Relaxed point defects in SiC (P63mc)

Each is one defect in a periodic cell, named by the atoms that it adds and removes. Nearby atoms may have rearranged, and its site needn't be the most stable one. Unless it was free, the lattice is the bulk crystal's, which may come from another functional.

One interstitial S atom (C54SSi54, charge +2), loosely relaxed in r2SCAN:
109
Lattice="9.2355 0 0 4.6177 7.9982 0 0 0 15.1058" pbc="T T T"
Si 3.082 0.018 0.002
Si 1.558 2.657 0.002
C 12.227 7.069 0.19
C 3.107 1.794 0.649
C 6.184 1.772 0.623
C 4.627 4.473 0.627
C 7.715 4.453 0.64
C 9.246 1.794 0.654
C 10.812 4.517 0.668
C 6.178 7.109 0.655
C 9.314 7.105 0.668
Si 11.379 6.573 1.685
Si 3.113 1.797 2.54
Si 6.163 1.767 2.522
Si 9.302 1.823 2.544
Si 4.621 4.449 2.527
Si 7.708 4.448 2.527
Si 6.234 7.14 2.546
Si 10.74 4.348 2.591
Si 9.134 7.124 2.592
S 13.017 7.493 2.607
C 1.592 0.917 3.174
C 4.641 0.889 3.168
C 9.226 3.546 3.179
C 3.093 3.578 3.168
C 6.175 3.558 3.152
C 10.591 6.12 3.197
C 7.687 6.214 3.18
C 7.77 1.006 3.291
C 4.775 6.214 3.305
Si 1.579 0.91 5.072
Si 4.645 0.904 5.071
Si 3.106 3.57 5.072
Si 6.183 3.566 5.068
Si 9.258 3.57 5.079
Si 7.722 6.23 5.079
Si 10.807 6.24 5.078
Si 7.73 0.923 5.158
Si 4.671 6.228 5.166
C 0.044 0.024 5.701
C 3.112 0.014 5.677
C 6.188 0.017 5.677
C 1.569 2.688 5.677
C 4.647 2.684 5.671
C 7.723 2.699 5.697
C 6.203 5.335 5.702
C 3.109 5.352 5.677
C 9.271 5.351 5.678
Si 0.035 0.02 7.593
Si 3.104 0.013 7.575
Si 6.18 0.011 7.581
Si 1.563 2.681 7.575
Si 4.645 2.682 7.57
Si 7.721 2.689 7.582
Si 3.1 5.346 7.581
Si 6.191 5.339 7.584
Si 9.259 5.345 7.573
C 1.569 0.905 8.202
C 4.639 0.903 8.188
C 7.72 0.904 8.19
C 3.102 3.566 8.189
C 6.181 3.567 8.188
C 9.257 3.567 8.192
C 4.644 6.232 8.189
C 7.719 6.232 8.191
C 10.795 6.232 8.191
Si 1.56 0.899 10.085
Si 4.635 0.901 10.07
Si 7.715 0.9 10.073
Si 3.099 3.563 10.071
Si 6.18 3.568 10.056
Si 9.249 3.561 10.07
Si 4.638 6.231 10.072
Si 7.709 6.228 10.068
Si 10.79 6.229 10.071
C 3.096 1.786 10.709
C 6.173 1.8 10.672
C 9.252 1.787 10.701
C 4.646 4.446 10.674
C 10.782 4.444 10.677
C 7.711 4.452 10.696
C 6.175 7.116 10.702
C 9.24 7.113 10.677
C 12.33 7.117 10.684
Si 6.162 1.81 12.532
Si 4.649 4.431 12.535
Si 10.775 4.429 12.539
Si 9.223 7.115 12.538
Si 3.091 1.784 12.588
Si 9.243 1.779 12.58
Si 7.706 4.448 12.575
Si 6.164 7.115 12.58
Si 12.32 7.115 12.559
C 6.119 0.037 13.088
C 3.092 5.283 13.091
C 0.009 0.003 13.201
C 1.544 2.672 13.227
C 4.63 2.672 13.21
C 7.702 2.667 13.208
C 6.164 5.333 13.208
C 9.251 5.339 13.204
C 7.705 7.997 13.226
Si 6.112 0.084 14.909
Si 3.129 5.256 14.914
Si 0.015 0.008 15.091
Si 4.64 2.68 15.096
Si 7.715 2.679 15.092
Si 6.18 5.341 15.094
Si 9.229 5.328 15.077

One interstitial S atom (C54SSi54, charge -1, atomic moments summing to 0.3 μB), loosely relaxed in r2SCAN:
109
Lattice="9.2355 0 0 4.6177 7.9982 0 0 0 15.1058" pbc="T T T"
C 3.137 1.806 0.01
C 6.13 1.77 0.621
C 9.184 1.766 0.575
C 4.6 4.42 0.622
C 7.679 4.432 0.612
C 10.768 4.416 0.612
C 6.122 7.067 0.573
C 9.21 7.115 0.612
C 12.289 7.093 0.613
S 2.466 1.419 1.517
Si 6.159 1.778 2.526
Si 9.239 1.76 2.521
Si 4.619 4.445 2.527
Si 7.7 4.446 2.509
Si 10.791 4.424 2.523
Si 6.144 7.123 2.52
Si 9.226 7.136 2.523
Si 12.307 7.106 2.511
C 7.691 0.887 3.136
C 9.246 3.548 3.135
C 6.167 3.562 3.144
C 4.614 6.22 3.137
C 7.694 6.236 3.136
C 10.765 6.217 3.137
C 4.731 0.862 3.257
Si 3.155 1.824 3.299
C 3.108 3.67 3.258
C 1.408 0.816 3.368
Si 7.702 0.88 5.035
Si 6.168 3.563 5.036
Si 9.243 3.555 5.031
Si 4.612 6.234 5.035
Si 7.698 6.232 5.032
Si 10.781 6.227 5.032
Si 4.644 0.886 5.117
Si 3.087 3.584 5.118
Si 1.522 0.881 5.161
C 4.653 2.69 5.707
C 7.706 2.667 5.655
C 10.766 2.691 5.712
C 6.16 5.345 5.654
C 9.241 5.339 5.651
C 12.319 5.357 5.695
C 7.711 7.983 5.712
C 10.795 7.996 5.695
C 13.834 7.99 5.719
Si 7.696 2.665 7.547
Si 6.154 5.335 7.547
Si 9.233 5.333 7.543
Si 4.628 2.674 7.574
Si 10.764 2.676 7.576
Si 12.312 5.344 7.56
Si 7.699 7.986 7.577
Si 10.783 7.993 7.56
Si 13.834 7.989 7.573
C 1.53 0.884 8.185
C 4.617 0.886 8.187
C 7.687 0.889 8.188
C 3.075 3.557 8.187
C 6.164 3.559 8.188
C 9.222 3.559 8.189
C 4.612 6.214 8.187
C 7.692 6.208 8.189
C 10.769 6.218 8.18
Si 10.764 6.214 10.047
Si 1.525 0.879 10.063
Si 4.607 0.882 10.063
Si 7.681 0.879 10.051
Si 3.068 3.548 10.063
Si 6.149 3.55 10.064
Si 9.219 3.549 10.064
Si 4.602 6.211 10.05
Si 7.684 6.208 10.064
C 3.063 1.767 10.679
C 6.149 1.762 10.668
C 9.209 1.761 10.664
C 4.603 4.443 10.669
C 7.683 4.434 10.697
C 10.759 4.445 10.665
C 6.13 7.091 10.664
C 9.231 7.092 10.665
C 12.297 7.098 10.678
Si 6.146 1.764 12.54
Si 9.193 1.764 12.536
Si 4.603 4.436 12.541
Si 10.746 4.441 12.538
Si 6.127 7.075 12.536
Si 9.222 7.081 12.538
Si 3.054 1.76 12.577
Si 7.674 4.428 12.578
Si 12.29 7.093 12.567
C 4.635 2.672 13.109
C 10.699 2.677 13.089
C 7.671 7.92 13.087
C 7.664 2.648 13.183
C 6.128 5.307 13.183
C 9.216 5.316 13.195
C 12.291 5.308 13.187
C 10.746 7.984 13.187
C 13.828 7.98 13.171
Si 4.679 2.698 14.988
Si 10.708 2.687 14.955
Si 7.684 7.923 14.952
Si 7.66 2.645 15.083
Si 6.123 5.306 15.082
Si 9.219 5.32 15.097
Si 12.298 5.309 15.09
Si 10.749 7.992 15.09
Si 13.821 7.977 15.071

One interstitial S atom (C54SSi54, charge +1, atomic moments summing to 0.6 μB), loosely relaxed in r2SCAN:
109
Lattice="9.2355 0 0 4.6177 7.9982 0 0 0 15.1058" pbc="T T T"
C 3.109 1.786 0.573
C 6.179 1.78 0.605
C 9.25 1.779 0.615
C 4.635 4.445 0.618
C 7.711 4.444 0.62
C 10.788 4.443 0.622
C 6.168 7.109 0.624
C 9.249 7.109 0.618
C 12.324 7.109 0.624
Si 3.154 1.806 2.416
Si 6.196 1.784 2.475
Si 9.261 1.794 2.49
Si 4.65 4.441 2.492
Si 7.721 4.445 2.499
Si 10.794 4.449 2.503
Si 6.187 7.109 2.505
Si 9.261 7.113 2.497
Si 12.325 7.111 2.503
C 1.615 0.929 3.029
C 4.665 0.904 3.103
C 7.735 0.891 3.132
C 3.111 3.558 3.123
C 6.189 3.552 3.127
C 9.26 3.557 3.136
C 4.632 6.231 3.143
C 7.72 6.226 3.133
C 10.794 6.224 3.142
Si 1.988 1.158 4.789
Si 4.732 0.912 4.99
Si 7.619 0.898 5.005
Si 6.188 3.516 5.01
Si 9.252 3.543 5.016
Si 3.115 3.561 5.015
Si 4.527 6.047 4.994
Si 7.748 6.194 5.007
Si 10.767 6.217 5.03
C 3.307 0.011 5.632
C 1.58 2.708 5.647
C 4.649 2.67 5.647
C 6.166 5.264 5.649
C 7.73 2.647 5.664
C 9.252 5.31 5.655
C 12.264 5.263 5.668
C 10.772 7.994 5.659
S 5.74 7.729 5.827
C 13.319 7.76 5.891
Si 9.233 5.333 7.549
Si 3.085 0.016 7.559
Si 6.132 0.009 7.559
Si 1.534 2.658 7.56
Si 4.621 2.665 7.556
Si 7.691 2.668 7.57
Si 6.149 5.329 7.565
Si 12.298 5.308 7.571
Si 13.705 7.953 7.741
C 1.49 0.893 8.194
C 4.603 0.898 8.196
C 3.071 3.534 8.185
C 6.151 3.554 8.187
C 9.231 3.555 8.173
C 4.6 6.172 8.239
C 7.688 6.229 8.161
C 10.769 6.222 8.175
C 7.62 0.92 8.263
Si 1.525 0.892 10.093
Si 4.608 0.892 10.083
Si 7.662 0.901 10.126
Si 3.073 3.545 10.078
Si 6.148 3.552 10.081
Si 9.23 3.554 10.071
Si 4.61 6.194 10.112
Si 7.689 6.224 10.065
Si 10.768 6.22 10.073
C 3.067 1.771 10.702
C 6.133 1.783 10.723
C 9.219 1.778 10.705
C 4.608 4.426 10.714
C 7.689 4.444 10.686
C 10.769 4.439 10.69
C 6.147 7.104 10.697
C 9.228 7.107 10.69
C 12.304 7.105 10.707
Si 3.076 1.773 12.588
Si 6.15 1.778 12.594
Si 9.232 1.776 12.588
Si 4.615 4.435 12.591
Si 7.695 4.442 12.578
Si 10.773 4.44 12.58
Si 6.155 7.105 12.584
Si 9.233 7.104 12.579
Si 12.309 7.102 12.591
C 4.614 2.662 13.205
C 7.692 2.663 13.202
C 10.769 2.662 13.201
C 3.075 5.323 13.21
C 6.154 5.326 13.204
C 9.232 5.326 13.202
C 4.613 7.991 13.207
C 7.692 7.988 13.202
C 10.769 7.992 13.205
Si 1.55 2.669 15.084
Si 4.64 2.671 15.074
Si 7.711 2.668 15.085
Si 3.087 5.33 15.096
Si 6.17 5.332 15.092
Si 9.245 5.33 15.091
Si 4.625 7.995 15.096
Si 7.708 7.992 15.086
Si 10.784 7.995 15.09

One interstitial Fe atom (C54FeSi54, charge +2), loosely relaxed in r2SCAN:
109
Lattice="9.2355 0 0 4.6177 7.9982 0 0 0 15.1058" pbc="T T T"
C 3.068 1.771 0.6
C 6.145 1.772 0.603
C 9.224 1.771 0.602
C 4.607 4.436 0.603
C 7.685 4.436 0.608
C 10.762 4.436 0.602
C 6.146 7.102 0.603
C 9.223 7.103 0.603
C 12.303 7.103 0.604
Si 3.069 1.773 2.476
Si 6.153 1.774 2.48
Si 9.224 1.774 2.478
Si 4.611 4.443 2.48
Si 7.688 4.439 2.492
Si 10.763 4.442 2.478
Si 6.148 7.102 2.479
Si 9.227 7.102 2.479
Si 12.306 7.105 2.483
C 1.533 0.887 3.105
C 4.611 0.887 3.103
C 7.691 0.889 3.113
C 9.234 3.549 3.128
C 3.072 3.553 3.104
C 6.147 3.551 3.128
C 4.614 6.218 3.114
C 7.689 6.224 3.127
C 10.767 6.218 3.113
Si 1.496 0.865 4.96
Si 4.655 0.865 4.957
Si 7.692 0.889 4.987
Si 3.074 3.603 4.959
Si 6.163 3.56 5
Si 9.221 3.562 5
Si 4.615 6.222 4.988
Si 7.693 6.208 4.999
Si 10.771 6.221 4.986
C 3.078 0.011 5.643
C 1.546 2.663 5.643
C 4.606 2.662 5.648
C 7.695 2.667 5.645
C 6.155 5.335 5.644
C 9.235 5.335 5.642
C 12.313 5.345 5.621
C 10.781 7.996 5.622
C 13.844 7.997 5.62
Fe 3.072 1.776 6.827
Si 7.693 2.661 7.533
Si 6.148 5.336 7.532
Si 9.24 5.337 7.531
Si 12.312 5.348 7.5
Si 10.784 7.991 7.501
Si 13.838 7.992 7.498
Si 4.763 2.753 7.598
Si 10.621 2.756 7.592
Si 7.694 7.824 7.59
C 1.548 0.898 8.13
C 4.599 0.9 8.13
C 3.075 3.536 8.131
C 7.692 0.89 8.157
C 6.21 3.588 8.208
C 9.172 3.589 8.207
C 4.615 6.22 8.157
C 7.692 6.152 8.207
C 10.77 6.219 8.156
Si 1.539 0.89 10.07
Si 4.6 0.89 10.071
Si 7.688 0.879 10.056
Si 3.07 3.54 10.072
Si 6.16 3.558 10.101
Si 9.215 3.558 10.101
Si 4.604 6.219 10.056
Si 7.688 6.203 10.101
Si 10.77 6.219 10.056
C 3.067 1.771 10.679
C 6.146 1.77 10.669
C 9.224 1.77 10.671
C 4.605 4.438 10.671
C 7.685 4.437 10.715
C 10.765 4.438 10.671
C 6.145 7.104 10.67
C 9.225 7.104 10.67
C 12.303 7.103 10.674
Si 3.065 1.768 12.58
Si 6.141 1.765 12.574
Si 9.222 1.765 12.576
Si 4.601 4.436 12.576
Si 7.682 4.435 12.596
Si 10.764 4.436 12.576
Si 6.14 7.103 12.575
Si 9.225 7.104 12.575
Si 12.299 7.1 12.571
C 4.601 2.655 13.186
C 7.678 2.651 13.189
C 10.758 2.655 13.185
C 6.138 5.323 13.19
C 9.22 5.323 13.189
C 12.297 5.322 13.189
C 7.679 7.986 13.186
C 10.759 7.987 13.188
C 13.835 7.986 13.188
Si 4.605 2.658 15.079
Si 7.682 2.655 15.082
Si 10.76 2.657 15.08
Si 6.141 5.325 15.083
Si 9.224 5.325 15.082
Si 12.3 5.324 15.082
Si 7.682 7.989 15.08
Si 10.762 7.989 15.081
Si 13.839 7.989 15.081

One interstitial Fe atom (C54FeSi54, charge +4), loosely relaxed in r2SCAN:
109
Lattice="9.2355 0 0 4.6177 7.9982 0 0 0 15.1058" pbc="T T T"
C 3.078 1.79 0.589
C 6.152 1.785 0.621
C 9.241 1.782 0.628
C 4.613 4.448 0.621
C 7.69 4.462 0.628
C 10.77 4.451 0.622
C 6.146 7.107 0.584
C 9.238 7.118 0.594
C 12.31 7.116 0.622
Si 3.082 1.927 2.398
Si 9.344 7.038 2.409
Si 6.03 7.062 2.397
Si 6.199 1.812 2.475
Si 9.197 1.825 2.491
Si 7.692 4.411 2.491
Si 4.611 4.452 2.49
Si 10.769 4.455 2.491
Si 12.316 7.116 2.491
C 1.511 0.885 3.125
C 4.602 6.213 3.148
C 4.646 0.916 3.17
C 7.699 0.885 3.16
C 3.074 3.584 3.152
C 6.142 3.572 3.159
C 9.233 3.578 3.154
C 7.701 6.228 3.151
C 10.798 6.223 3.152
Fe 3.074 0.038 3.733
Si 3.082 3.577 5.048
Si 4.612 6.226 5.045
Si 10.788 6.23 5.048
Si 7.698 0.91 5.056
Si 4.74 0.971 5.141
Si 6.167 3.562 5.056
Si 9.228 3.563 5.051
Si 1.441 0.952 5.183
Si 7.7 6.112 5.157
C 3.07 0.007 5.653
C 6.182 0.003 5.686
C 9.213 0.002 5.68
C 4.623 2.706 5.686
C 7.701 2.681 5.667
C 10.776 2.703 5.674
C 6.143 5.332 5.68
C 9.263 5.332 5.679
C 12.32 5.346 5.66
Si 3.089 0.012 7.64
Si 6.175 0.006 7.594
Si 9.223 0.005 7.595
Si 4.624 2.694 7.593
Si 7.7 2.679 7.576
Si 10.777 2.696 7.591
Si 6.148 5.334 7.592
Si 9.255 5.334 7.59
Si 12.318 5.344 7.568
C 1.539 0.901 8.169
C 4.625 0.902 8.178
C 7.698 0.904 8.195
C 3.08 3.57 8.184
C 6.162 3.564 8.194
C 9.235 3.563 8.191
C 4.617 6.229 8.185
C 7.701 6.225 8.171
C 10.781 6.229 8.186
Si 1.542 0.897 10.088
Si 4.617 0.897 10.09
Si 7.695 0.896 10.085
Si 3.077 3.567 10.079
Si 6.156 3.563 10.083
Si 9.237 3.563 10.08
Si 4.615 6.226 10.08
Si 7.697 6.23 10.088
Si 10.778 6.226 10.081
C 3.077 1.786 10.689
C 6.155 1.785 10.692
C 9.235 1.784 10.69
C 4.615 4.449 10.69
C 7.696 4.449 10.69
C 10.773 4.45 10.691
C 6.154 7.115 10.688
C 9.235 7.115 10.689
C 12.313 7.116 10.691
Si 3.072 1.78 12.57
Si 6.148 1.779 12.573
Si 9.231 1.778 12.572
Si 4.607 4.448 12.568
Si 7.689 4.45 12.571
Si 10.77 4.449 12.568
Si 6.149 7.112 12.571
Si 9.229 7.113 12.57
Si 12.305 7.108 12.569
C 3.071 0.001 13.198
C 6.151 0.002 13.195
C 9.225 0.003 13.195
C 4.611 2.669 13.192
C 7.691 2.67 13.206
C 10.767 2.671 13.194
C 6.149 5.331 13.193
C 9.228 5.334 13.196
C 12.306 5.334 13.203
Si 3.072 0.004 15.065
Si 6.169 0.007 15.064
Si 9.214 0.006 15.064
Si 4.624 2.687 15.059
Si 7.693 2.675 15.079
Si 10.762 2.687 15.061
Si 6.142 5.323 15.06
Si 9.237 5.326 15.064
Si 12.309 5.338 15.079

One interstitial Fe atom (C54FeSi54, atomic moments summing to 1.7 μB), loosely relaxed in r2SCAN:
109
Lattice="9.2355 0 0 4.6177 7.9982 0 0 0 15.1058" pbc="T T T"
C 3.075 1.786 0.613
C 6.166 1.794 0.607
C 9.225 1.792 0.613
C 4.614 4.449 0.626
C 7.693 4.449 0.613
C 10.771 4.451 0.627
C 6.141 7.115 0.589
C 9.241 7.118 0.598
C 12.309 7.12 0.623
Si 6.053 7.112 2.442
Si 3.09 1.837 2.48
Si 6.184 1.809 2.494
Si 9.223 1.806 2.504
Si 4.622 4.446 2.516
Si 7.702 4.437 2.499
Si 10.773 4.45 2.516
Si 9.333 7.125 2.455
Si 12.313 7.129 2.514
C 7.705 0.906 3.135
C 1.459 0.953 3.113
C 4.723 0.973 3.103
C 3.081 3.576 3.146
C 6.17 3.577 3.137
C 9.234 3.572 3.142
C 7.701 6.147 3.12
C 4.597 6.219 3.146
C 10.797 6.224 3.145
Fe 7.714 7.932 3.717
Si 4.677 0.934 5.042
Si 7.699 0.901 5.024
Si 3.083 3.561 5.033
Si 6.162 3.562 5.025
Si 9.238 3.562 5.029
Si 4.622 6.232 5.036
Si 10.778 6.234 5.033
Si 1.5 0.927 5.075
Si 7.704 6.165 5.133
C 6.17 0.01 5.666
C 9.228 0.01 5.666
C 4.626 2.689 5.67
C 7.702 2.678 5.657
C 10.779 2.692 5.67
C 3.085 5.345 5.659
C 6.147 5.326 5.68
C 9.26 5.328 5.681
C 3.061 0.006 5.754
Si 3.08 0.019 7.587
Si 6.161 0.012 7.56
Si 9.236 0.011 7.562
Si 4.621 2.68 7.561
Si 7.699 2.678 7.555
Si 10.777 2.68 7.564
Si 6.154 5.339 7.571
Si 9.244 5.34 7.572
Si 12.317 5.344 7.554
C 1.534 0.902 8.2
C 4.623 0.902 8.197
C 7.696 0.9 8.187
C 3.079 3.566 8.187
C 6.159 3.562 8.191
C 9.234 3.562 8.192
C 4.616 6.231 8.189
C 7.696 6.227 8.196
C 10.777 6.232 8.189
Si 1.533 0.898 10.08
Si 4.617 0.899 10.078
Si 7.692 0.898 10.073
Si 3.076 3.563 10.073
Si 6.155 3.561 10.075
Si 9.231 3.562 10.076
Si 4.614 6.228 10.074
Si 7.693 6.227 10.079
Si 10.773 6.229 10.074
C 3.073 1.784 10.699
C 6.153 1.785 10.7
C 9.228 1.785 10.699
C 4.612 4.449 10.697
C 7.691 4.449 10.698
C 10.77 4.449 10.696
C 6.15 7.115 10.7
C 9.231 7.116 10.698
C 12.309 7.116 10.696
Si 3.071 1.782 12.586
Si 6.151 1.785 12.581
Si 9.227 1.785 12.58
Si 4.609 4.447 12.583
Si 7.689 4.449 12.58
Si 10.768 4.448 12.582
Si 6.148 7.115 12.585
Si 9.229 7.114 12.585
Si 12.305 7.114 12.58
C 3.068 0.002 13.208
C 6.149 0.005 13.2
C 9.22 0.005 13.198
C 4.608 2.668 13.205
C 7.688 2.671 13.196
C 10.763 2.67 13.205
C 6.146 5.332 13.201
C 9.226 5.333 13.204
C 12.304 5.335 13.208
Si 3.072 0.005 15.101
Si 6.159 0.016 15.088
Si 9.218 0.016 15.085
Si 4.618 2.671 15.095
Si 7.692 2.675 15.081
Si 10.764 2.672 15.096
Si 6.15 5.329 15.089
Si 9.23 5.333 15.093
Si 12.309 5.338 15.102

One interstitial Fe atom (C54FeSi54, charge -2), loosely relaxed in r2SCAN:
109
Lattice="9.2355 0 0 4.6177 7.9982 0 0 0 15.1058" pbc="T T T"
Si 6.151 0.001 0.004
Si 3.079 5.323 0.004
Si 9.223 5.323 0.004
C 3.164 1.829 0.555
C 6.154 1.779 0.616
C 9.147 1.836 0.563
C 4.62 4.438 0.615
C 7.686 4.436 0.613
C 10.771 4.453 0.621
C 6.162 7 0.565
C 9.243 7.099 0.622
C 12.303 7.101 0.623
Fe 1.538 0.887 1.297
Si 3.098 1.789 2.542
Si 6.158 1.774 2.501
Si 9.219 1.79 2.539
Si 4.616 4.446 2.501
Si 7.701 4.446 2.5
Si 10.775 4.434 2.506
Si 6.16 7.088 2.539
Si 9.226 7.115 2.507
Si 12.326 7.116 2.507
C 4.633 0.887 3.147
C 7.688 0.888 3.148
C 3.084 3.57 3.147
C 6.161 3.558 3.132
C 9.235 3.572 3.148
C 4.613 6.215 3.149
C 7.71 6.212 3.149
C 10.779 6.224 3.137
C 1.542 0.89 3.294
Si 4.621 0.889 5.025
Si 7.707 0.888 5.024
Si 3.079 3.56 5.025
Si 6.164 3.561 5.016
Si 9.249 3.56 5.025
Si 4.622 6.233 5.024
Si 7.707 6.232 5.025
Si 10.782 6.227 5.018
Si 1.547 0.895 5.054
C 0.001 0.004 5.683
C 3.097 0.004 5.684
C 6.167 0.008 5.663
C 1.55 2.684 5.684
C 4.628 2.674 5.655
C 7.707 2.673 5.655
C 3.088 5.34 5.663
C 6.167 5.341 5.655
C 9.247 5.341 5.663
Si 6.163 0.004 7.546
Si 4.623 2.671 7.545
Si 7.703 2.67 7.544
Si 3.084 5.337 7.546
Si 6.163 5.338 7.544
Si 9.243 5.337 7.546
Si 0.002 0.003 7.555
Si 3.088 0.002 7.555
Si 1.545 2.676 7.555
C 1.543 0.892 8.189
C 4.623 0.893 8.186
C 7.698 0.893 8.186
C 3.084 3.559 8.186
C 6.161 3.557 8.178
C 9.237 3.559 8.186
C 4.621 6.221 8.186
C 7.7 6.22 8.186
C 10.778 6.224 8.183
Si 1.539 0.887 10.076
Si 4.617 0.889 10.07
Si 7.695 0.889 10.07
Si 3.079 3.553 10.07
Si 6.155 3.553 10.068
Si 9.233 3.553 10.071
Si 4.618 6.219 10.07
Si 7.694 6.219 10.07
Si 10.774 6.22 10.067
C 3.077 1.775 10.694
C 6.153 1.772 10.688
C 9.23 1.775 10.694
C 4.613 4.441 10.689
C 7.693 4.44 10.689
C 10.771 4.442 10.689
C 6.154 7.104 10.694
C 9.234 7.105 10.689
C 12.309 7.105 10.689
Si 3.078 1.775 12.599
Si 6.151 1.778 12.581
Si 9.223 1.774 12.597
Si 4.617 4.434 12.582
Si 7.683 4.433 12.583
Si 10.768 4.436 12.584
Si 6.151 7.098 12.597
Si 9.228 7.103 12.584
Si 12.307 7.103 12.583
C 4.62 2.664 13.192
C 7.675 2.663 13.191
C 10.765 2.661 13.188
C 6.147 5.311 13.19
C 9.224 5.322 13.203
C 12.306 5.322 13.203
C 7.691 7.987 13.188
C 10.765 7.991 13.202
C 13.84 7.987 13.188
Si 4.617 2.663 15.1
Si 7.686 2.661 15.099
Si 10.769 2.688 15.086
Si 6.15 5.322 15.099
Si 7.714 7.98 15.087
Si 13.827 7.98 15.087

One interstitial Fe atom (C54FeSi54, charge -1, atomic moments summing to 1 μB), loosely relaxed in r2SCAN:
109
Lattice="9.2355 0 0 4.6177 7.9982 0 0 0 15.1058" pbc="T T T"
Si 9.233 5.328 -0.001
C 3.173 1.829 0.552
C 6.163 1.781 0.615
C 9.158 1.843 0.603
C 4.626 4.446 0.614
C 7.699 4.445 0.622
C 10.778 4.451 0.622
C 6.178 7.011 0.612
C 9.247 7.106 0.622
C 12.303 7.101 0.621
Fe 1.537 0.883 1.265
Si 3.103 1.795 2.543
Si 6.153 1.776 2.502
Si 4.614 4.441 2.502
Si 7.701 4.445 2.51
Si 10.775 4.437 2.51
Si 9.23 7.113 2.51
Si 12.317 7.111 2.51
Si 9.196 1.796 2.568
Si 6.151 7.06 2.575
C 4.627 0.886 3.145
C 7.679 0.884 3.149
C 3.08 3.567 3.147
C 6.16 3.557 3.133
C 10.776 6.222 3.137
C 9.238 3.572 3.157
C 4.601 6.207 3.152
C 7.713 6.213 3.158
C 1.524 0.874 3.28
Si 4.619 0.889 5.029
Si 7.7 0.887 5.034
Si 3.078 3.559 5.031
Si 6.162 3.559 5.021
Si 9.246 3.562 5.038
Si 4.616 6.227 5.035
Si 7.707 6.228 5.038
Si 10.779 6.225 5.023
Si 1.541 0.891 5.064
C 3.093 0.004 5.679
C 6.162 0.006 5.661
C 9.233 0.002 5.681
C 1.547 2.68 5.68
C 4.626 2.673 5.654
C 7.704 2.672 5.655
C 3.083 5.338 5.662
C 6.164 5.339 5.655
C 9.246 5.34 5.666
Si 6.161 0.003 7.548
Si 4.622 2.67 7.545
Si 7.701 2.67 7.547
Si 3.082 5.336 7.548
Si 6.161 5.337 7.547
Si 9.241 5.337 7.55
Si 0 0.002 7.557
Si 3.086 0.002 7.557
Si 1.544 2.673 7.557
C 1.541 0.89 8.188
C 4.622 0.892 8.183
C 7.696 0.892 8.184
C 3.082 3.558 8.184
C 6.159 3.557 8.177
C 9.236 3.558 8.186
C 4.62 6.22 8.183
C 7.699 6.22 8.184
C 10.777 6.223 8.181
Si 1.538 0.887 10.073
Si 4.617 0.889 10.067
Si 7.694 0.889 10.067
Si 3.08 3.553 10.067
Si 6.156 3.553 10.066
Si 9.233 3.552 10.069
Si 4.617 6.218 10.066
Si 7.694 6.219 10.068
Si 10.774 6.22 10.063
C 3.077 1.775 10.692
C 6.154 1.773 10.688
C 9.23 1.774 10.694
C 4.614 4.442 10.688
C 7.693 4.44 10.691
C 10.771 4.442 10.687
C 6.153 7.104 10.693
C 9.234 7.105 10.686
C 12.309 7.105 10.687
Si 3.08 1.777 12.587
Si 6.153 1.777 12.576
Si 9.222 1.775 12.587
Si 4.618 4.437 12.577
Si 7.687 4.436 12.581
Si 10.768 4.44 12.575
Si 6.151 7.096 12.585
Si 9.233 7.101 12.574
Si 12.303 7.101 12.574
C 4.623 2.666 13.189
C 7.68 2.664 13.199
C 10.764 2.662 13.183
C 6.149 5.316 13.2
C 9.226 5.323 13.203
C 12.307 5.322 13.201
C 7.69 7.986 13.179
C 10.765 7.992 13.201
C 13.839 7.986 13.183
Si 6.156 0.004 15.103
Si 4.631 2.673 15.086
Si 7.69 2.677 15.101
Si 10.787 2.701 15.061
Si 3.083 5.325 15.103
Si 6.164 5.321 15.102
Si 7.74 7.991 15.055
Si 13.811 7.978 15.064
